Relaxed structures from a DFT study of a recoiling S atom in WS2; 2H polytype, bonded to 3 W, 150-atom cell at 0 K, at r2SCAN+rVV10's lattice, towards that neighbour, 3° from pointing at a bonded neighbour, 47° from the c axis, on a line that passes 0.1 Å from the W atom 2.4 Å ahead

They can include metastable forms, forms that only their symmetry keeps from distorting, and reference structures, such as a clean host or a free molecule. Many lattices were held, and may come from another functional. Learned potentials proposed many of the starting structures, and made any amorphous part.

A supercell after a recoil (100 S and 50 W atoms), relaxed in r2SCAN:
150
Lattice="6.3462 5.4959 -12.4532 1.5865 8.2439 12.4532 15.8654 0 0" pbc="T T T"
S 11.091 6.353 -10.958
S 7.857 6.355 -10.945
S 14.272 6.369 -10.909
S 17.423 6.383 -10.874
S 20.565 6.379 -10.887
W 9.477 7.278 -9.454
W 12.661 7.306 -9.402
W 22.17 7.308 -9.366
W 7.891 4.559 -9.334
W 11.072 4.562 -9.339
W 14.244 4.56 -9.319
W 17.415 4.561 -9.303
W 20.586 4.562 -9.309
W 15.832 7.308 -9.332
W 19.001 7.308 -9.314
S 6.316 3.651 -7.753
S 9.484 3.664 -7.763
S 12.649 3.659 -7.757
S 7.916 6.417 -7.819
S 11.056 6.431 -7.83
S 14.219 6.414 -7.788
S 17.409 6.401 -7.751
S 20.609 6.408 -7.765
S 15.824 3.643 -7.749
S 19.003 3.638 -7.747
S 4.761 4.632 -4.594
S 11.041 4.603 -4.593
S 14.225 4.574 -4.627
S 17.419 4.56 -4.641
S 7.848 4.659 -4.564
S 15.812 7.313 -4.6
S 19.085 7.302 -4.592
S 17.418 10.025 -4.601
S 20.652 9.958 -4.562
S 12.608 7.347 -4.514
S 14.184 10.032 -4.52
S 9.386 7.359 -4.429
S 7.894 9.938 -4.429
S 11.014 10.02 -4.159
W 9.464 3.649 -3.053
W 12.644 3.635 -3.072
W 15.823 3.638 -3.083
W 3.135 3.654 -3.07
W 17.424 6.382 -3.068
W 6.299 3.668 -3.034
W 4.784 6.424 -2.981
W 11.04 6.38 -2.961
W 14.229 6.377 -3.028
W 15.831 9.133 -3.021
W 19.019 9.113 -3.03
W 7.823 6.409 -2.908
W 6.29 9.062 -2.906
W 12.701 9.095 -2.854
W 9.384 9.078 -2.753
S 3.125 1.835 -1.494
S 6.32 1.82 -1.493
S 9.486 1.8 -1.516
S 12.64 1.798 -1.525
S 15.801 1.824 -1.509
S 11.064 4.502 -1.478
S 14.24 4.525 -1.508
S 4.699 4.568 -1.478
S 17.403 4.551 -1.52
S 15.844 7.281 -1.488
S 18.999 7.278 -1.474
S 17.428 10.054 -1.486
S 7.888 4.528 -1.445
S 12.671 7.22 -1.385
S 14.313 10.067 -1.39
S 20.56 10.06 -1.442
S 9.448 7.186 -1.313
S 6.272 7.282 -1.338
S 7.777 10.081 -1.314
S 11.077 10.058 -1.291
S 3.116 3.636 1.427
S 6.346 3.632 1.464
S 9.518 3.632 1.543
S 15.774 3.631 1.503
S 4.726 6.434 1.471
S 7.921 6.411 1.53
S 17.387 6.433 1.494
S 12.644 3.636 1.569
S 11.078 6.394 1.582
S 14.224 6.399 1.568
S 9.487 9.149 1.586
S 12.656 9.14 1.596
S 6.312 9.178 1.556
S 15.82 9.155 1.577
S 18.995 9.178 1.551
S 7.883 11.885 1.58
S 11.067 11.873 1.575
S 14.252 11.874 1.578
S 17.421 11.891 1.583
S 20.584 11.899 1.584
W 4.733 4.568 2.976
W 17.382 4.573 2.998
W 7.91 4.56 3.055
W 11.07 4.558 3.132
W 14.235 4.557 3.113
W 6.313 7.321 3.062
W 9.483 7.309 3.128
W 12.655 7.307 3.147
W 15.826 7.31 3.112
W 18.997 7.314 3.057
W 7.894 10.06 3.14
W 14.242 10.057 3.15
W 17.413 10.059 3.136
W 20.586 10.061 3.129
W 11.069 10.057 3.15
S 3.093 3.623 4.436
S 6.313 3.653 4.554
S 15.855 3.651 4.631
S 4.729 6.388 4.56
S 7.873 6.376 4.646
S 17.434 6.361 4.624
S 12.661 3.647 4.694
S 9.459 3.651 4.669
S 11.06 6.387 4.7
S 14.256 6.381 4.687
S 6.303 9.117 4.676
S 9.476 9.133 4.703
S 12.656 9.139 4.713
S 15.835 9.125 4.696
S 19.004 9.11 4.671
S 4.27 4.296 6.458
S 12.658 7.273 7.817
S 4.722 10.036 7.849
S 14.236 10.049 7.808
S 17.422 10.031 7.824
S 7.878 10.07 7.848
S 11.048 10.07 7.817
S 3.149 7.242 7.935
S 6.264 7.261 7.93
S 9.448 7.283 7.854
S 15.854 7.257 7.858
W 11.069 6.378 9.39
W 14.239 6.365 9.4
W 3.12 9.132 9.421
W 6.31 9.14 9.426
W 9.477 9.141 9.387
W 12.646 9.129 9.363
W 15.819 9.13 9.379
W 1.528 6.366 9.489
W 7.89 6.384 9.465
W 4.71 6.449 9.596
S 12.649 7.309 10.939
S 9.511 7.321 10.965
S 15.78 7.328 10.973
S 3.069 7.36 11.063
S 6.357 7.359 11.057
